Relaxed structures from a DFT study of Al(CH3)3 adsorbed on Ru(0001) precovered with 5.9 CH3 per nm²

They can include metastable forms and reference structures, such as a clean host or a free molecule. Learned potentials proposed many of the starting structures, and made any amorphous part.

A slab (AlC9H27Ru64), relaxed in rev-vdW-DF2 with the first 32 atoms held:
101
Lattice="10.8425 0 0 -5.4212 9.3898 0 0 0 25" pbc="T T F"
Ru 0 1.565 6
Ru 2.711 1.565 6
Ru 5.421 1.565 6
Ru 8.132 1.565 6
Ru -1.355 3.912 6
Ru 1.355 3.912 6
Ru 4.066 3.912 6
Ru 6.777 3.912 6
Ru -2.711 6.26 6
Ru 0 6.26 6
Ru 2.711 6.26 6
Ru 5.421 6.26 6
Ru -4.066 8.607 6
Ru -1.355 8.607 6
Ru 1.355 8.607 6
Ru 4.066 8.607 6
Ru 1.355 0.783 8.138
Ru 4.066 0.783 8.138
Ru 6.777 0.783 8.138
Ru 9.487 0.783 8.138
Ru 0 3.13 8.138
Ru 2.711 3.13 8.138
Ru 5.421 3.13 8.138
Ru 8.132 3.13 8.138
Ru -1.355 5.477 8.138
Ru 1.355 5.477 8.138
Ru 4.066 5.477 8.138
Ru 6.777 5.477 8.138
Ru -2.711 7.825 8.138
Ru 0 7.825 8.138
Ru 2.711 7.825 8.138
Ru 5.421 7.825 8.138
Ru 0.015 1.572 10.249
Ru 8.136 1.562 10.238
Ru -1.334 3.914 10.248
Ru 4.075 3.898 10.248
Ru 2.709 6.264 10.25
Ru 5.45 6.27 10.247
Ru 2.716 1.555 10.275
Ru 5.411 1.551 10.277
Ru 1.338 3.898 10.284
Ru 6.783 3.925 10.259
Ru -2.699 6.274 10.273
Ru 0.003 6.26 10.274
Ru -4.044 8.604 10.274
Ru -1.349 8.603 10.338
Ru 1.347 8.595 10.278
Ru 4.088 8.597 10.26
Ru 1.319 0.825 12.326
Ru 6.796 0.79 12.312
Ru 9.439 0.814 12.295
Ru 8.138 3.068 12.29
Ru 2.726 3.178 12.304
Ru 5.469 3.162 12.316
Ru -1.337 5.424 12.326
Ru 6.748 5.425 12.336
Ru 1.407 5.463 12.312
Ru 4.044 5.459 12.258
Ru 2.766 7.848 12.315
Ru 5.368 7.819 12.338
Ru 4.07 0.845 12.4
Ru -2.777 7.782 12.414
Ru 0.056 7.792 12.398
Ru 0.005 3.134 12.592
C 2.78 4.734 14.05
C 7.983 1.47 14.089
H 1.224 0.883 14.23
H -1.335 5.312 14.23
C 4.343 7.857 14.249
C 0.666 1.901 14.273
H 4.066 2.056 14.318
C -0.732 4.32 14.273
C 6.266 4.526 14.252
H -3.834 7.186 14.32
H 1.1 7.189 14.332
H 3.208 7.871 14.348
H 7.048 0.934 14.417
H 5.712 3.537 14.354
Al -1.35 8.607 14.386
H 2.797 3.717 14.5
H 1.906 5.259 14.496
H 3.671 5.25 14.464
H 8.812 0.922 14.57
H 7.923 2.468 14.56
H 7.216 4.36 14.782
H 5.662 5.231 14.841
H 4.648 6.981 14.84
H 4.671 8.762 14.783
H -0.219 1.649 14.876
H 1.336 2.505 14.902
H -1.394 3.678 14.875
H 0.125 4.599 14.904
C -3.031 7.643 14.943
C 4.094 1.151 14.965
C 0.333 7.668 14.98
H 3.213 1.246 15.621
H 5.019 1.257 15.556
H -2.66 6.811 15.565
H -0.026 6.86 15.639
H -3.559 8.382 15.57
H 0.888 8.417 15.568

A slab (AlC9H27Ru64), relaxed in rev-vdW-DF2 with the first 32 atoms held:
101
Lattice="10.8425 0 0 -5.4212 9.3898 0 0 0 25" pbc="T T F"
Ru 0 1.565 6
Ru 2.711 1.565 6
Ru 5.421 1.565 6
Ru 8.132 1.565 6
Ru -1.355 3.912 6
Ru 1.355 3.912 6
Ru 4.066 3.912 6
Ru 6.777 3.912 6
Ru -2.711 6.26 6
Ru 0 6.26 6
Ru 2.711 6.26 6
Ru 5.421 6.26 6
Ru -4.066 8.607 6
Ru -1.355 8.607 6
Ru 1.355 8.607 6
Ru 4.066 8.607 6
Ru 1.355 0.783 8.138
Ru 4.066 0.783 8.138
Ru 6.777 0.783 8.138
Ru 9.487 0.783 8.138
Ru 0 3.13 8.138
Ru 2.711 3.13 8.138
Ru 5.421 3.13 8.138
Ru 8.132 3.13 8.138
Ru -1.355 5.477 8.138
Ru 1.355 5.477 8.138
Ru 4.066 5.477 8.138
Ru 6.777 5.477 8.138
Ru -2.711 7.825 8.138
Ru 0 7.825 8.138
Ru 2.711 7.825 8.138
Ru 5.421 7.825 8.138
Ru 5.428 1.572 10.241
Ru -1.374 8.618 10.238
Ru 1.381 8.595 10.25
Ru 0.031 1.551 10.281
Ru 2.703 1.563 10.255
Ru 8.126 1.572 10.26
Ru -1.364 3.923 10.256
Ru 1.365 3.916 10.261
Ru 4.075 3.918 10.286
Ru 6.757 3.92 10.261
Ru 0.024 6.245 10.257
Ru -2.721 6.252 10.289
Ru 2.726 6.253 10.254
Ru 5.423 6.251 10.313
Ru -4.067 8.615 10.253
Ru 4.07 8.6 10.264
Ru 4.084 0.769 12.32
Ru 6.781 0.76 12.325
Ru 9.481 0.836 12.289
Ru -0.048 3.12 12.29
Ru 2.696 3.086 12.338
Ru 5.425 3.108 12.306
Ru 8.135 3.118 12.315
Ru -1.311 5.5 12.32
Ru 1.29 5.484 12.341
Ru -2.664 7.868 12.315
Ru -0.038 7.851 12.274
Ru 2.669 7.894 12.339
Ru 5.443 7.879 12.331
Ru 4.026 5.48 12.429
Ru 6.789 5.46 12.439
Ru 1.344 0.791 12.596
C 9.328 2.45 14.077
C -1.239 8.673 14.07
H 2.594 3.002 14.248
H 5.426 7.996 14.236
C 2.181 8.86 14.239
H 7.028 0.455 14.339
C 1.997 2.01 14.286
C 0.279 5.449 14.259
C -4.812 8.985 14.281
H 8.383 2.941 14.44
Al 5.399 4.454 14.444
H -0.854 5.45 14.367
H 3.027 6.394 14.395
H 4.293 0.33 14.455
H 9.319 1.447 14.54
H -0.687 3.017 14.542
H -3.043 6.482 14.469
H -0.361 8.134 14.483
H -2.12 8.236 14.577
H 0.604 4.553 14.81
C 3.748 5.679 14.819
C 7.134 5.661 14.762
H 0.604 6.337 14.823
H 1.576 8.149 14.822
H 3.115 9.039 14.791
H -0.048 0.232 14.89
H 2.644 1.382 14.914
H 1.115 2.289 14.882
H -3.952 8.705 14.906
H 7.761 4.903 15.255
H 3.152 4.944 15.383
H 6.482 6.124 15.53
H 4.342 6.285 15.529
H 6.376 2.613 16.002
C 5.481 3.257 16.023
H 4.602 2.594 16.067
H 5.508 3.838 16.961

A slab (AlC9H27Ru64), relaxed in rev-vdW-DF2 with the first 32 atoms held:
101
Lattice="10.8425 0 0 -5.4212 9.3898 0 0 0 25" pbc="T T F"
Ru 0 1.565 6
Ru 2.711 1.565 6
Ru 5.421 1.565 6
Ru 8.132 1.565 6
Ru -1.355 3.912 6
Ru 1.355 3.912 6
Ru 4.066 3.912 6
Ru 6.777 3.912 6
Ru -2.711 6.26 6
Ru 0 6.26 6
Ru 2.711 6.26 6
Ru 5.421 6.26 6
Ru -4.066 8.607 6
Ru -1.355 8.607 6
Ru 1.355 8.607 6
Ru 4.066 8.607 6
Ru 1.355 0.783 8.138
Ru 4.066 0.783 8.138
Ru 6.777 0.783 8.138
Ru 9.487 0.783 8.138
Ru 0 3.13 8.138
Ru 2.711 3.13 8.138
Ru 5.421 3.13 8.138
Ru 8.132 3.13 8.138
Ru -1.355 5.477 8.138
Ru 1.355 5.477 8.138
Ru 4.066 5.477 8.138
Ru 6.777 5.477 8.138
Ru -2.711 7.825 8.138
Ru 0 7.825 8.138
Ru 2.711 7.825 8.138
Ru 5.421 7.825 8.138
Ru 8.137 1.567 10.247
Ru 1.367 3.9 10.239
Ru 0.004 6.275 10.249
Ru 1.349 8.612 10.245
Ru -0.019 1.565 10.254
Ru 2.721 1.571 10.255
Ru 5.429 1.57 10.283
Ru -1.367 3.907 10.253
Ru 4.087 3.901 10.27
Ru 6.789 3.907 10.295
Ru 5.441 6.24 10.266
Ru -2.706 6.255 10.275
Ru 2.698 6.274 10.264
Ru -4.065 8.604 10.254
Ru -1.325 8.592 10.295
Ru 4.062 8.616 10.279
Ru 6.78 0.747 12.331
Ru 1.376 0.769 12.289
Ru 4.019 0.779 12.312
Ru 0.008 3.138 12.323
Ru 8.181 3.104 12.32
Ru 2.662 3.158 12.318
Ru 1.354 5.423 12.293
Ru -1.331 5.51 12.329
Ru 4.041 5.502 12.306
Ru 2.746 7.757 12.341
Ru 5.413 7.818 12.283
Ru -2.72 7.878 12.31
Ru 9.501 0.799 12.387
Ru 5.409 3.123 12.417
Ru 6.788 5.529 12.424
Ru 0.005 7.835 12.57
C 2.587 0.095 14.077
C 1.351 3.768 14.092
H 6.715 0.653 14.225
H -1.19 5.596 14.245
C 3.39 6.778 14.195
H 4.176 2.624 14.344
H 3.851 5.734 14.289
C -0.646 6.62 14.262
C 0.711 9.038 14.258
H 0.391 3.302 14.446
Al 6.97 3.874 14.4
H 1.682 0.632 14.462
H 3.454 0.631 14.519
C 9.701 0.669 14.526
H 1.372 4.785 14.532
H 6.174 7.14 14.452
H -2.86 8.48 14.545
H 2.156 3.197 14.6
C 6.624 6.134 14.582
C 5.09 3.038 14.805
H 2.452 6.675 14.764
H 4.074 7.428 14.759
H 5.072 9.362 14.848
H -0.92 1.66 14.949
H 0.247 6.39 14.864
H -1.312 7.237 14.884
H 1.382 8.413 14.863
H -0.161 9.306 14.874
H 8.751 0.317 14.954
H -3.269 6.3 15.113
H 5.918 5.668 15.3
H 4.733 3.873 15.433
H 5.487 2.24 15.453
C 7.929 3.652 16.116
H -1.93 4.149 16.112
H 8.102 2.584 16.323
H 7.346 4.066 16.956

A slab (AlC9H27Ru64), relaxed in rev-vdW-DF2 with the first 32 atoms held:
101
Lattice="10.8425 0 0 -5.4212 9.3898 0 0 0 25" pbc="T T F"
Ru 0 1.565 6
Ru 2.711 1.565 6
Ru 5.421 1.565 6
Ru 8.132 1.565 6
Ru -1.355 3.912 6
Ru 1.355 3.912 6
Ru 4.066 3.912 6
Ru 6.777 3.912 6
Ru -2.711 6.26 6
Ru 0 6.26 6
Ru 2.711 6.26 6
Ru 5.421 6.26 6
Ru -4.066 8.607 6
Ru -1.355 8.607 6
Ru 1.355 8.607 6
Ru 4.066 8.607 6
Ru 1.355 0.783 8.138
Ru 4.066 0.783 8.138
Ru 6.777 0.783 8.138
Ru 9.487 0.783 8.138
Ru 0 3.13 8.138
Ru 2.711 3.13 8.138
Ru 5.421 3.13 8.138
Ru 8.132 3.13 8.138
Ru -1.355 5.477 8.138
Ru 1.355 5.477 8.138
Ru 4.066 5.477 8.138
Ru 6.777 5.477 8.138
Ru -2.711 7.825 8.138
Ru 0 7.825 8.138
Ru 2.711 7.825 8.138
Ru 5.421 7.825 8.138
Ru 0.015 1.572 10.248
Ru 8.136 1.562 10.238
Ru -1.335 3.914 10.248
Ru 4.074 3.898 10.248
Ru 5.45 6.27 10.248
Ru 2.716 1.555 10.275
Ru 5.411 1.551 10.277
Ru 1.337 3.898 10.284
Ru 6.783 3.924 10.259
Ru -2.7 6.273 10.273
Ru 0.002 6.26 10.274
Ru 2.708 6.264 10.25
Ru -4.044 8.604 10.274
Ru -1.349 8.602 10.338
Ru 1.346 8.595 10.277
Ru 4.088 8.597 10.26
Ru 1.318 0.824 12.326
Ru 6.796 0.789 12.312
Ru 9.438 0.814 12.295
Ru 8.138 3.067 12.29
Ru 2.725 3.177 12.304
Ru 5.468 3.161 12.316
Ru -1.338 5.423 12.326
Ru 6.747 5.425 12.336
Ru 1.406 5.463 12.312
Ru 4.043 5.459 12.258
Ru 2.765 7.848 12.315
Ru 5.367 7.819 12.338
Ru 4.069 0.845 12.4
Ru -2.777 7.782 12.413
Ru 0.056 7.791 12.398
Ru 0.004 3.133 12.592
C 2.776 4.732 14.05
C 7.98 1.469 14.089
H 1.218 0.881 14.23
H -1.34 5.31 14.23
C 4.339 7.856 14.248
C 0.662 1.899 14.274
H 4.066 2.057 14.323
C -0.739 4.317 14.273
C 6.262 4.526 14.252
H -3.835 7.191 14.313
H 1.1 7.188 14.333
H 3.204 7.871 14.346
H 7.044 0.929 14.411
H 5.71 3.535 14.353
Al -1.351 8.606 14.386
H 2.794 3.714 14.498
H 3.667 5.248 14.464
H 1.902 5.256 14.498
H 8.809 0.923 14.573
H 7.916 2.466 14.56
H 7.212 4.361 14.783
H 5.656 5.23 14.841
H 4.644 6.98 14.838
H 4.667 8.761 14.783
H -0.223 1.649 14.877
H 1.333 2.503 14.902
H -1.402 3.676 14.873
H 0.118 4.594 14.905
C -3.033 7.643 14.942
C 4.095 1.149 14.966
C 0.331 7.665 14.98
H 3.215 1.241 15.624
H 5.021 1.252 15.556
H -2.669 6.806 15.562
H -0.03 6.856 15.636
H -3.564 8.379 15.569
H 0.884 8.414 15.571

A slab (AlC9H27Ru64), relaxed in rev-vdW-DF2 with the first 32 atoms held:
101
Lattice="10.8425 0 0 -5.4212 9.3898 0 0 0 25" pbc="T T F"
Ru 0 1.565 6
Ru 2.711 1.565 6
Ru 5.421 1.565 6
Ru 8.132 1.565 6
Ru -1.355 3.912 6
Ru 1.355 3.912 6
Ru 4.066 3.912 6
Ru 6.777 3.912 6
Ru -2.711 6.26 6
Ru 0 6.26 6
Ru 2.711 6.26 6
Ru 5.421 6.26 6
Ru -4.066 8.607 6
Ru -1.355 8.607 6
Ru 1.355 8.607 6
Ru 4.066 8.607 6
Ru 1.355 0.783 8.138
Ru 4.066 0.783 8.138
Ru 6.777 0.783 8.138
Ru 9.487 0.783 8.138
Ru 0 3.13 8.138
Ru 2.711 3.13 8.138
Ru 5.421 3.13 8.138
Ru 8.132 3.13 8.138
Ru -1.355 5.477 8.138
Ru 1.355 5.477 8.138
Ru 4.066 5.477 8.138
Ru 6.777 5.477 8.138
Ru -2.711 7.825 8.138
Ru 0 7.825 8.138
Ru 2.711 7.825 8.138
Ru 5.421 7.825 8.138
Ru 0 1.571 10.259
Ru 2.719 1.562 10.266
Ru 5.422 1.568 10.258
Ru 8.137 1.567 10.273
Ru -1.348 3.9 10.292
Ru 1.358 3.902 10.251
Ru 4.078 3.9 10.279
Ru 6.783 3.903 10.253
Ru -2.707 6.251 10.265
Ru 0.013 6.267 10.268
Ru 2.716 6.256 10.257
Ru 5.433 6.265 10.266
Ru -4.076 8.608 10.258
Ru -1.327 8.605 10.271
Ru 1.353 8.608 10.254
Ru 4.085 8.603 10.264
Ru 6.794 0.746 12.334
Ru 1.38 0.762 12.325
Ru 4.032 0.765 12.341
Ru 9.448 0.77 12.334
Ru 1.38 5.429 12.334
Ru 6.768 5.431 12.338
Ru -1.316 5.506 12.343
Ru 4.08 5.471 12.297
Ru -2.727 7.872 12.298
Ru 2.699 7.857 12.32
Ru 0.028 3.132 12.356
Ru 2.705 3.143 12.351
Ru 5.442 3.14 12.354
Ru 8.12 3.14 12.357
Ru -0.02 7.749 12.375
Ru 5.417 7.768 12.36
C 8.079 0.013 14.033
C 2.652 0.066 14.047
C 1.396 3.841 14.069
C 6.799 3.878 14.062
H -1.141 5.835 14.341
C -0.54 6.811 14.26
H 7.173 0.514 14.473
H 8.968 0.547 14.468
H 1.764 0.612 14.469
H 3.56 0.562 14.486
H 0.481 3.317 14.469
H 2.276 3.279 14.486
H 5.908 3.342 14.487
H 7.705 3.344 14.468
H 6.811 4.886 14.539
C 5.334 7.406 14.485
H -2.82 8.432 14.483
H 2.664 8.366 14.463
H 1.429 4.838 14.558
H 4.562 6.653 14.724
H 0.393 6.587 14.8
H 6.318 7.076 14.845
H -1.127 7.518 14.862
H 5.075 8.399 14.89
H 3.034 5.691 16.487
H 2.357 7.34 16.522
H 9.823 0.571 16.885
H 0.739 0.306 16.995
H 6.289 5.176 17.001
C 3.086 6.666 17.003
Al 4.928 7.4 17.037
H -3.445 6.561 17.151
C 5.181 9.337 17.356
C 6.414 6.169 17.464
H 2.72 6.494 18.03
H 10.568 0.171 18.436
H 6.479 6 18.553

A slab (C6H18Ru64), relaxed in rev-vdW-DF2 with the first 32 atoms held:
88
Lattice="10.8425 0 0 -5.4212 9.3898 0 0 0 25" pbc="T T F"
Ru 0 1.565 6
Ru 2.711 1.565 6
Ru 5.421 1.565 6
Ru 8.132 1.565 6
Ru -1.355 3.912 6
Ru 1.355 3.912 6
Ru 4.066 3.912 6
Ru 6.777 3.912 6
Ru -2.711 6.26 6
Ru 0 6.26 6
Ru 2.711 6.26 6
Ru 5.421 6.26 6
Ru -4.066 8.607 6
Ru -1.355 8.607 6
Ru 1.355 8.607 6
Ru 4.066 8.607 6
Ru 1.355 0.783 8.138
Ru 4.066 0.783 8.138
Ru 6.777 0.783 8.138
Ru 9.487 0.783 8.138
Ru 0 3.13 8.138
Ru 2.711 3.13 8.138
Ru 5.421 3.13 8.138
Ru 8.132 3.13 8.138
Ru -1.355 5.477 8.138
Ru 1.355 5.477 8.138
Ru 4.066 5.477 8.138
Ru 6.777 5.477 8.138
Ru -2.711 7.825 8.138
Ru 0 7.825 8.138
Ru 2.711 7.825 8.138
Ru 5.421 7.825 8.138
Ru 1.371 3.913 10.244
Ru 1.344 8.605 10.248
Ru -0.011 1.56 10.256
Ru 2.714 1.571 10.266
Ru 5.427 1.569 10.265
Ru 8.142 1.556 10.282
Ru -1.358 3.907 10.283
Ru 4.085 3.895 10.259
Ru 6.781 3.915 10.277
Ru -2.71 6.256 10.267
Ru 0.003 6.275 10.259
Ru 2.698 6.266 10.256
Ru 5.446 6.253 10.266
Ru -4.063 8.609 10.26
Ru -1.326 8.586 10.291
Ru 4.076 8.607 10.253
Ru 6.731 0.742 12.33
Ru 1.359 0.769 12.316
Ru 4.008 0.792 12.328
Ru 0.063 3.152 12.311
Ru 2.712 3.16 12.341
Ru 5.426 3.151 12.318
Ru 1.376 5.445 12.32
Ru -1.35 5.52 12.341
Ru 4.102 5.499 12.32
Ru 6.784 5.46 12.321
Ru 2.749 7.807 12.314
Ru 5.384 7.796 12.331
Ru -2.748 7.867 12.338
Ru 9.476 0.85 12.366
Ru 8.116 3.093 12.364
Ru -0.014 7.816 12.59
C 4.105 7.033 14.049
C 2.566 0.08 14.062
C 1.485 3.918 14.084
H 6.551 0.688 14.246
C 9.065 1.844 14.252
H -1.249 5.577 14.252
C -0.697 6.602 14.278
C 0.681 9.016 14.281
H 1.647 0.603 14.449
H 8.367 2.745 14.363
H 3.43 0.63 14.504
H 2.385 3.363 14.468
H 1.581 4.944 14.509
H 4.127 5.985 14.454
H 3.225 7.536 14.511
H 5.012 7.537 14.48
H -2.889 8.452 14.516
H 0.598 3.456 14.564
H 8.558 1.057 14.835
H -0.864 2.138 14.788
H 0.197 6.369 14.875
H -1.373 7.207 14.899
H 1.414 8.433 14.859
H -0.195 9.189 14.923
